Relaxed structures from a DFT study of the etch step (*Si)(*SiH)2SiF + H2O(g) → (*SiH)2SiF(OH) + *SiH (H2O breaking the Si-Si back bond) on Si(110), with one H on each top Si atom

They can include metastable forms, forms that only their symmetry keeps from distorting, and reference structures, such as a clean host or a free molecule. Many lattices were held, and may come from another functional. Learned potentials proposed many of the starting structures, and made any amorphous part.

A slab (1 F, 25 H, 1 O and 60 Si atoms), relaxed in r2SCAN+rVV10 with the first 24 atoms held:
87
Lattice="11.531 0 0 0 10.8715 0 0 0 27.5" pbc="T T F"
H 0 0.874 6
H 3.844 0.874 6
H 7.687 0.874 6
H 1.922 3.203 6
H 5.766 3.203 6
H 9.609 3.203 6
H 0 6.309 6
H 3.844 6.309 6
H 7.687 6.309 6
H 1.922 8.639 6
H 5.766 8.639 6
H 9.609 8.639 6
Si 0 0 7.214
Si 3.844 0 7.214
Si 7.687 0 7.214
Si 1.922 4.077 7.214
Si 5.766 4.077 7.214
Si 9.609 4.077 7.214
Si 0 5.436 7.214
Si 3.844 5.436 7.214
Si 7.687 5.436 7.214
Si 1.922 9.513 7.214
Si 5.766 9.513 7.214
Si 9.609 9.513 7.214
Si 0 1.36 9.126
Si 3.843 1.36 9.124
Si 7.687 1.36 9.124
Si 1.922 2.719 9.127
Si 5.765 2.716 9.124
Si 9.608 2.718 9.127
Si 0 6.795 9.124
Si 3.845 6.796 9.126
Si 7.686 6.797 9.125
Si 1.921 8.152 9.125
Si 5.765 8.155 9.129
Si 9.61 8.152 9.125
Si 1.923 4.08 11.044
Si 5.765 4.082 11.038
Si 9.608 4.08 11.043
Si 0 5.434 11.04
Si 3.846 5.44 11.046
Si 7.685 5.439 11.045
Si 1.921 9.51 11.042
Si 9.609 9.511 11.041
Si 0 10.87 11.043
Si 3.842 10.869 11.037
Si 7.687 10.869 11.037
Si 5.765 9.513 11.05
Si 5.763 2.705 12.947
Si 0 1.359 12.96
Si 3.837 1.35 12.955
Si 7.691 1.354 12.953
Si 1.923 2.717 12.958
Si 9.609 2.717 12.956
Si 0 6.792 12.956
Si 3.853 6.803 12.963
Si 7.676 6.804 12.96
Si 1.921 8.15 12.959
Si 9.61 8.148 12.957
Si 5.764 8.182 12.992
Si 5.764 4.096 14.839
Si 3.829 0.004 14.877
Si 7.702 0.001 14.869
Si 1.918 4.082 14.869
Si 9.611 4.082 14.867
Si -0.001 5.426 14.866
Si 3.836 5.43 14.873
Si 7.692 5.43 14.869
Si 1.922 9.517 14.865
Si 9.611 9.517 14.86
Si 5.764 9.554 14.917
Si 0.001 10.857 14.864
H 3.754 0.916 16.052
H 7.773 0.908 16.051
H 11.529 0.855 16.08
H 1.915 3.213 16.085
H 9.611 3.215 16.083
H 3.851 6.296 16.091
H 7.678 6.295 16.088
H 11.529 6.297 16.08
H 1.918 8.645 16.079
H 9.61 8.648 16.076
H 5.769 8.662 16.112
F 5.769 3.135 16.164
H 5.678 1.452 17.389
O 5.635 0.599 17.837
H 6.391 0.602 18.431

A slab (1 F, 25 H, 1 O and 60 Si atoms), relaxed in r2SCAN+rVV10 with the first 24 atoms held:
87
Lattice="11.531 0 0 0 10.8715 0 0 0 27.5" pbc="T T F"
H 0 0.874 6
H 3.844 0.874 6
H 7.687 0.874 6
H 1.922 3.203 6
H 5.766 3.203 6
H 9.609 3.203 6
H 0 6.309 6
H 3.844 6.309 6
H 7.687 6.309 6
H 1.922 8.639 6
H 5.766 8.639 6
H 9.609 8.639 6
Si 0 0 7.214
Si 3.844 0 7.214
Si 7.687 0 7.214
Si 1.922 4.077 7.214
Si 5.766 4.077 7.214
Si 9.609 4.077 7.214
Si 0 5.436 7.214
Si 3.844 5.436 7.214
Si 7.687 5.436 7.214
Si 1.922 9.513 7.214
Si 5.766 9.513 7.214
Si 9.609 9.513 7.214
Si 0 1.36 9.121
Si 3.85 1.359 9.129
Si 7.683 1.362 9.125
Si 1.925 2.711 9.12
Si 5.766 2.724 9.147
Si 9.608 2.714 9.122
Si 0.002 6.799 9.126
Si 3.846 6.796 9.118
Si 7.686 6.795 9.123
Si 1.926 8.157 9.128
Si 5.766 8.155 9.124
Si 9.607 8.155 9.126
Si 0 0 11.034
Si 7.677 0.013 11.049
Si 1.928 4.066 11.035
Si 9.609 4.071 11.038
Si 0.006 5.42 11.03
Si 3.848 5.424 11.02
Si 7.685 5.425 11.03
Si 1.929 9.528 11.04
Si 5.763 9.519 11.039
Si 9.605 9.523 11.039
Si 3.854 0.021 11.062
Si 5.768 4.068 11.093
Si 0.005 1.357 12.95
Si 0.009 6.775 12.943
Si 3.836 6.789 12.916
Si 7.687 6.786 12.935
Si 1.919 8.146 12.936
Si 5.761 8.138 12.94
Si 9.62 8.126 12.926
Si 3.882 1.393 12.985
Si 7.655 1.394 12.961
Si 1.93 2.709 12.955
Si 9.61 2.707 12.955
Si 5.764 2.827 13.119
Si 1.921 4.084 14.85
Si 3.793 5.481 14.85
Si 1.93 9.499 14.85
Si 9.662 9.471 14.836
Si 7.726 10.769 14.778
Si 0.019 10.852 14.849
Si 9.615 4.085 14.85
Si 0.004 5.418 14.86
Si 7.739 5.48 14.878
Si 5.759 9.492 14.857
Si 3.842 10.848 14.861
Si 5.77 4.252 15.197
H 6.724 1.84 15.831
H 7.792 0.729 16.043
H 3.634 6.43 15.994
H 7.9 6.421 16.03
H 3.812 0.799 16.107
H 11.528 0.834 16.076
O 6.037 2.496 16.094
H 1.935 3.221 16.071
H 9.596 3.215 16.07
H 11.529 6.294 16.071
H 1.917 8.638 16.071
H 5.785 8.627 16.075
H 9.631 8.628 16.067
F 5.62 4.602 16.85
H 6.125 2.68 17.041

A slab (1 F, 25 H, 1 O and 60 Si atoms), relaxed in r2SCAN+rVV10 with the first 24 atoms held:
87
Lattice="11.531 0 0 0 10.8715 0 0 0 27.5" pbc="T T F"
H 0 0.874 6
H 3.844 0.874 6
H 7.687 0.874 6
H 1.922 3.203 6
H 5.766 3.203 6
H 9.609 3.203 6
H 0 6.309 6
H 3.844 6.309 6
H 7.687 6.309 6
H 1.922 8.639 6
H 5.766 8.639 6
H 9.609 8.639 6
Si 0 0 7.214
Si 3.844 0 7.214
Si 7.687 0 7.214
Si 1.922 4.077 7.214
Si 5.766 4.077 7.214
Si 9.609 4.077 7.214
Si 0 5.436 7.214
Si 3.844 5.436 7.214
Si 7.687 5.436 7.214
Si 1.922 9.513 7.214
Si 5.766 9.513 7.214
Si 9.609 9.513 7.214
Si 0 1.36 9.126
Si 3.844 1.36 9.124
Si 7.688 1.36 9.124
Si 1.923 2.718 9.126
Si 5.766 2.716 9.123
Si 9.608 2.718 9.127
Si 0 6.795 9.124
Si 3.845 6.796 9.126
Si 7.687 6.796 9.126
Si 1.921 8.152 9.125
Si 5.766 8.155 9.129
Si 9.609 8.152 9.125
Si 1.923 4.08 11.043
Si 5.765 4.082 11.038
Si 9.607 4.08 11.043
Si 0 5.434 11.04
Si 3.846 5.439 11.045
Si 7.685 5.44 11.046
Si 1.921 9.51 11.041
Si 5.765 9.512 11.05
Si 9.608 9.511 11.042
Si 0 10.869 11.041
Si 3.842 10.868 11.036
Si 7.687 10.869 11.038
Si 5.763 2.705 12.945
Si 0 1.359 12.957
Si 3.837 1.35 12.954
Si 7.691 1.354 12.954
Si 1.922 2.717 12.956
Si 9.608 2.717 12.956
Si 0 6.791 12.957
Si 3.853 6.802 12.962
Si 7.676 6.804 12.963
Si 1.921 8.148 12.958
Si 9.61 8.148 12.959
Si 5.764 8.181 12.991
Si 5.763 4.093 14.838
Si 3.827 0.005 14.876
Si 7.7 0.001 14.87
Si 1.917 4.08 14.869
Si 9.61 4.081 14.867
Si -0.001 5.425 14.866
Si 3.835 5.428 14.872
Si 7.691 5.427 14.871
Si 1.922 9.516 14.862
Si 9.611 9.52 14.862
Si 5.761 9.554 14.917
Si 0.003 10.858 14.861
H 0.011 0.86 16.073
H 3.748 0.916 16.052
H 7.773 0.906 16.054
H 1.914 3.211 16.085
H 9.611 3.212 16.084
H 3.85 6.294 16.09
H 7.677 6.292 16.09
H 11.529 6.296 16.08
H 1.916 8.646 16.077
H 5.766 8.66 16.111
H 9.609 8.655 16.082
F 5.766 3.13 16.162
H 5.645 1.441 17.376
O 5.636 0.595 17.839
H 6.514 0.527 18.225

A slab (1 F, 25 H, 1 O and 60 Si atoms), relaxed in r2SCAN+rVV10 with the first 24 atoms held:
87
Lattice="11.531 0 0 0 10.8715 0 0 0 27.5" pbc="T T F"
H 0 0.874 6
H 3.844 0.874 6
H 7.687 0.874 6
H 1.922 3.203 6
H 5.766 3.203 6
H 9.609 3.203 6
H 0 6.309 6
H 3.844 6.309 6
H 7.687 6.309 6
H 1.922 8.639 6
H 5.766 8.639 6
H 9.609 8.639 6
Si 0 0 7.214
Si 3.844 0 7.214
Si 7.687 0 7.214
Si 1.922 4.077 7.214
Si 5.766 4.077 7.214
Si 9.609 4.077 7.214
Si 0 5.436 7.214
Si 3.844 5.436 7.214
Si 7.687 5.436 7.214
Si 1.922 9.513 7.214
Si 5.766 9.513 7.214
Si 9.609 9.513 7.214
Si 0 1.36 9.127
Si 3.843 1.36 9.124
Si 7.688 1.36 9.125
Si 1.922 2.719 9.127
Si 5.765 2.716 9.124
Si 9.609 2.718 9.127
Si 0 6.795 9.124
Si 3.845 6.797 9.126
Si 7.686 6.797 9.126
Si 1.921 8.152 9.125
Si 5.765 8.155 9.129
Si 9.609 8.152 9.125
Si 1.923 4.08 11.043
Si 5.765 4.082 11.039
Si 9.608 4.08 11.043
Si 0 5.435 11.041
Si 3.845 5.44 11.045
Si 7.685 5.44 11.045
Si 1.922 9.511 11.042
Si 5.765 9.513 11.05
Si 9.609 9.511 11.042
Si 0 10.87 11.043
Si 3.843 10.869 11.037
Si 7.687 10.869 11.038
Si 5.764 2.706 12.948
Si 0 1.359 12.96
Si 3.838 1.352 12.954
Si 7.691 1.354 12.956
Si 1.922 2.718 12.957
Si 9.609 2.717 12.957
Si 0 6.793 12.958
Si 3.853 6.803 12.963
Si 7.676 6.804 12.961
Si 9.609 8.149 12.959
Si 1.921 8.151 12.96
Si 5.764 8.18 12.99
Si 5.765 4.096 14.841
Si 3.829 0.005 14.875
Si 7.699 0.001 14.873
Si 1.919 4.081 14.869
Si 9.612 4.082 14.868
Si 0.001 5.426 14.867
Si 3.836 5.43 14.873
Si 7.694 5.43 14.871
Si 1.922 9.519 14.866
Si 9.61 9.518 14.862
Si 5.763 9.552 14.914
Si 0 10.858 14.865
H 3.759 0.914 16.053
H 7.762 0.904 16.058
H 11.529 0.857 16.081
H 1.917 3.212 16.084
H 9.613 3.214 16.084
H 0 6.297 16.081
H 3.85 6.297 16.09
H 7.68 6.296 16.089
H 1.919 8.647 16.079
H 9.609 8.649 16.079
H 5.765 8.66 16.11
F 5.769 3.138 16.169
H 5.663 1.481 17.376
O 5.621 0.644 17.855
H 6.338 0.699 18.494

A slab (1 F, 25 H, 1 O and 60 Si atoms), relaxed in r2SCAN+rVV10 with the first 24 atoms held:
87
Lattice="11.531 0 0 0 10.8715 0 0 0 27.5" pbc="T T F"
H 0 0.874 6
H 3.844 0.874 6
H 7.687 0.874 6
H 1.922 3.203 6
H 5.766 3.203 6
H 9.609 3.203 6
H 0 6.309 6
H 3.844 6.309 6
H 7.687 6.309 6
H 1.922 8.639 6
H 5.766 8.639 6
H 9.609 8.639 6
Si 0 0 7.214
Si 3.844 0 7.214
Si 7.687 0 7.214
Si 1.922 4.077 7.214
Si 5.766 4.077 7.214
Si 9.609 4.077 7.214
Si 0 5.436 7.214
Si 3.844 5.436 7.214
Si 7.687 5.436 7.214
Si 1.922 9.513 7.214
Si 5.766 9.513 7.214
Si 9.609 9.513 7.214
Si 0.001 1.359 9.126
Si 3.843 1.359 9.127
Si 7.688 1.359 9.127
Si 1.922 2.717 9.125
Si 5.766 2.715 9.123
Si 9.61 2.717 9.127
Si 0 6.796 9.126
Si 3.843 6.797 9.125
Si 7.687 6.798 9.124
Si 1.921 8.154 9.127
Si 5.764 8.155 9.127
Si 9.61 8.154 9.126
Si 0.002 0 11.045
Si 3.842 0 11.046
Si 7.686 -0.001 11.045
Si 1.922 4.077 11.04
Si 5.765 4.082 11.034
Si 9.61 4.078 11.043
Si 0.001 5.436 11.042
Si 3.842 5.436 11.041
Si 7.688 5.436 11.039
Si 1.923 9.51 11.046
Si 5.763 9.513 11.046
Si 9.61 9.515 11.043
Si 5.763 2.715 12.947
Si 0.003 1.363 12.961
Si 3.838 1.361 12.963
Si 7.689 1.36 12.963
Si 1.922 2.727 12.962
Si 9.61 2.719 12.96
Si 0.002 6.792 12.962
Si 3.847 6.782 12.966
Si 7.684 6.801 12.953
Si 1.925 8.148 12.964
Si 5.76 8.154 12.967
Si 9.612 8.152 12.958
Si 5.77 4.107 14.836
Si 1.916 4.076 14.886
Si 9.614 4.085 14.87
Si 0.003 5.427 14.872
Si 3.832 5.429 14.896
Si 7.698 5.436 14.865
Si 1.923 9.521 14.87
Si 5.764 9.526 14.874
Si 9.61 9.52 14.864
Si 0 10.862 14.866
Si 3.841 10.868 14.875
Si 7.69 10.862 14.872
H 3.835 0.871 16.086
H 7.699 0.86 16.086
H 11.527 0.858 16.083
F 5.809 3.119 16.144
H 1.897 3.184 16.079
H 9.606 3.216 16.085
H 3.849 6.333 16.083
H 7.681 6.306 16.081
H 11.527 6.302 16.083
H 9.612 8.647 16.078
H 1.921 8.652 16.085
H 5.763 8.654 16.088
H 4.525 3.408 17.581
O 3.775 3.833 18.015
H 4.074 3.992 18.915

A slab (1 F, 25 H, 1 O and 60 Si atoms), relaxed in r2SCAN+rVV10 with the first 24 atoms held:
87
Lattice="11.531 0 0 0 10.8715 0 0 0 27.5" pbc="T T F"
H 0 0.874 6
H 3.844 0.874 6
H 7.687 0.874 6
H 1.922 3.203 6
H 5.766 3.203 6
H 9.609 3.203 6
H 0 6.309 6
H 3.844 6.309 6
H 7.687 6.309 6
H 1.922 8.639 6
H 5.766 8.639 6
H 9.609 8.639 6
Si 0 0 7.214
Si 3.844 0 7.214
Si 7.687 0 7.214
Si 1.922 4.077 7.214
Si 5.766 4.077 7.214
Si 9.609 4.077 7.214
Si 0 5.436 7.214
Si 3.844 5.436 7.214
Si 7.687 5.436 7.214
Si 1.922 9.513 7.214
Si 5.766 9.513 7.214
Si 9.609 9.513 7.214
Si 0.001 1.36 9.127
Si 3.84 1.357 9.126
Si 7.691 1.357 9.124
Si 1.921 2.72 9.129
Si 5.765 2.708 9.106
Si 9.61 2.719 9.127
Si 0.001 6.794 9.127
Si 3.841 6.797 9.131
Si 7.689 6.798 9.131
Si 1.919 8.155 9.128
Si 5.765 8.151 9.124
Si 9.613 8.154 9.127
Si 1.924 4.082 11.046
Si 5.765 4.08 10.998
Si 9.608 4.083 11.042
Si 5.764 9.509 11.04
Si 9.617 9.509 11.048
Si 3.84 10.863 11.039
Si 7.691 10.859 11.035
Si 0.001 0.007 11.05
Si 0 5.439 11.05
Si 3.846 5.437 11.053
Si 7.685 5.436 11.05
Si 1.916 9.508 11.05
Si 7.692 1.349 12.947
Si 5.763 2.679 12.862
Si 3.837 1.346 12.957
Si 0.002 1.385 12.961
Si 1.937 2.728 12.965
Si 9.596 2.726 12.958
Si 0 6.786 12.979
Si 3.857 6.786 12.983
Si 7.675 6.792 12.975
Si 1.926 8.146 12.971
Si 9.606 8.149 12.97
Si 5.765 8.16 12.964
H 5.771 3.6 14.033
Si 0.002 0.014 14.857
Si 1.95 4.072 14.89
Si 9.581 4.079 14.875
Si 0.002 5.392 14.876
Si 1.915 9.535 14.869
Si 5.762 9.521 14.876
Si 9.618 9.539 14.869
Si 3.844 10.867 14.878
Si 7.684 10.863 14.863
Si 3.729 5.61 15.024
Si 7.801 5.616 15.013
H 3.234 6.656 15.973
H 8.304 6.653 15.968
H 0.001 0.876 16.078
H 3.847 0.878 16.083
H 7.681 0.879 16.071
H 1.932 3.189 16.094
H 9.583 3.192 16.081
Si 5.765 4.97 16.051
H 11.525 6.262 16.092
H 5.773 8.639 16.083
H 1.884 8.693 16.101
H 9.64 8.7 16.103
O 5.686 3.399 16.517
H 6.505 2.916 16.661
F 5.779 5.864 17.391

A slab (1 F, 25 H, 1 O and 60 Si atoms), relaxed in r2SCAN+rVV10 with the first 24 atoms held:
87
Lattice="11.531 0 0 0 10.8715 0 0 0 27.5" pbc="T T F"
H 0 0.874 6
H 3.844 0.874 6
H 7.687 0.874 6
H 1.922 3.203 6
H 5.766 3.203 6
H 9.609 3.203 6
H 0 6.31 6
H 3.844 6.31 6
H 7.687 6.31 6
H 1.922 8.639 6
H 5.766 8.639 6
H 9.609 8.639 6
Si 0 0 7.214
Si 3.844 0 7.214
Si 7.687 0 7.214
Si 1.922 4.077 7.214
Si 5.766 4.077 7.214
Si 9.609 4.077 7.214
Si 0 5.436 7.214
Si 3.844 5.436 7.214
Si 7.687 5.436 7.214
Si 1.922 9.513 7.214
Si 5.766 9.513 7.214
Si 9.609 9.513 7.214
Si 0.001 1.36 9.127
Si 3.84 1.357 9.126
Si 7.691 1.358 9.124
Si 1.921 2.72 9.129
Si 5.765 2.708 9.106
Si 9.61 2.719 9.128
Si 0 6.794 9.128
Si 3.841 6.797 9.132
Si 7.689 6.797 9.131
Si 1.919 8.155 9.128
Si 5.765 8.151 9.123
Si 9.612 8.154 9.128
Si 1.924 4.082 11.046
Si 5.764 4.08 10.998
Si 9.607 4.083 11.043
Si 5.764 9.509 11.039
Si 9.617 9.508 11.049
Si 3.84 10.863 11.04
Si 7.691 10.859 11.034
Si 0.001 0.007 11.051
Si 0 5.439 11.05
Si 3.845 5.437 11.053
Si 7.684 5.436 11.05
Si 1.917 9.508 11.05
Si 7.692 1.348 12.946
Si 5.764 2.678 12.862
Si 3.837 1.346 12.959
Si 0.001 1.385 12.962
Si 1.936 2.728 12.966
Si 9.595 2.725 12.959
Si -0.001 6.786 12.979
Si 3.856 6.786 12.984
Si 7.674 6.79 12.976
Si 1.926 8.145 12.971
Si 9.606 8.148 12.97
Si 5.764 8.159 12.964
H 5.773 3.603 14.031
Si 0.001 0.012 14.858
Si 1.948 4.073 14.89
Si 9.58 4.079 14.876
Si 0.001 5.393 14.876
Si 1.915 9.534 14.869
Si 5.761 9.52 14.876
Si 9.617 9.537 14.869
Si 3.843 10.866 14.88
Si 7.683 10.862 14.862
Si 3.728 5.608 15.025
Si 7.798 5.614 15.014
Si 5.763 4.962 16.049
H 3.237 6.656 15.974
H 8.3 6.651 15.97
H 0 0.874 16.079
H 3.845 0.875 16.085
H 7.681 0.88 16.07
H 1.928 3.19 16.094
H 9.585 3.193 16.082
H 11.523 6.263 16.091
H 5.773 8.637 16.083
H 1.882 8.692 16.101
H 9.639 8.698 16.103
O 5.679 3.389 16.511
H 6.492 2.884 16.606
F 5.774 5.85 17.393
